Relaxed crystal structures

ScTiFe2Co2 (Imm2), relaxed in PBE:
{"group": "Imm2", "cell": {"a": 4.947, "b": 4.775, "c": 6.754}, "sites": [["Sc", "2a", 0, 0, 0], ["Ti", "2b", 0, 0.5, 0.2543], ["Fe", "4d", 0, 0.2492, 0.6235], ["Co", "4c", 0.2501, 0, 0.3742]]}
